Relaxed point defects in Ba3Ag4Sn4 (Immm)

Each is one defect in a periodic cell, named by the atoms that it adds and removes. Nearby atoms may have rearranged, and its site needn't be the most stable one. Unless it was free, the lattice is the bulk crystal's, which may come from another functional.

One Sn vacancy (Ag20Ba15Sn19), relaxed in r2SCAN:
54
Lattice="9.7446 -4.8767 0 -4.8723 -9.7533 0 21.9252 -2.4383 -13.9241" pbc="T T T"
Sn 24.366 -14.627 -12.505
Sn 24.334 -9.767 -12.516
Sn 19.486 -9.677 -12.475
Sn 19.509 -4.851 -12.54
Sn 24.34 -4.933 -12.487
Ag 19.479 -12.184 -11.434
Ag 14.634 -12.179 -11.243
Ag 24.354 -12.202 -11.241
Ag 24.315 -7.352 -11.212
Ag 19.526 -7.254 -11.206
Ba 17.052 -4.868 -9.757
Ba 17.082 -14.562 -9.663
Ba 17.11 -9.777 -9.657
Ba 21.88 -9.812 -9.655
Ba 12.112 -9.715 -9.665
Sn 14.521 -12.144 -8.506
Sn 14.707 -7.345 -8.504
Sn 19.524 -7.185 -8.461
Sn 14.568 -2.559 -8.467
Ag 14.614 -14.549 -6.979
Ag 12.131 -12.185 -7.012
Ag 14.613 -9.742 -6.991
Ag 17.084 -7.303 -7.006
Ag 14.635 -4.939 -6.981
Ag 12.173 -2.429 -7.008
Ag 16.725 -12.188 -6.838
Ag 9.756 -10.08 -6.807
Ag 12.492 -7.323 -6.837
Ag 9.742 -4.539 -6.799
Sn 12.188 -14.621 -5.552
Sn 7.327 -9.731 -5.555
Sn 7.313 -4.882 -5.559
Sn 12.176 -4.89 -5.559
Sn 12.169 -9.741 -5.537
Ba 9.749 -7.31 -4.286
Ba 9.733 -12.249 -4.211
Ba 4.824 -7.295 -4.212
Ba 14.658 -7.323 -4.208
Ba 9.757 -2.366 -4.204
Ag 7.31 -9.768 -2.762
Ag 2.434 -9.745 -2.76
Ag 2.426 -4.863 -2.752
Ag 7.302 -4.867 -2.771
Ag 12.171 -4.867 -2.772
Sn 7.304 -7.315 -1.466
Sn 2.439 -12.187 -1.432
Sn 7.313 -12.203 -1.403
Sn 2.417 -7.307 -1.429
Sn 2.436 -2.416 -1.429
Ba 9.72 -4.869 -0.054
Ba 0.017 -9.76 -0.036
Ba 4.869 -9.737 -0.009
Ba -0.006 -4.867 -0.029
Ba 4.871 -4.878 -0.008
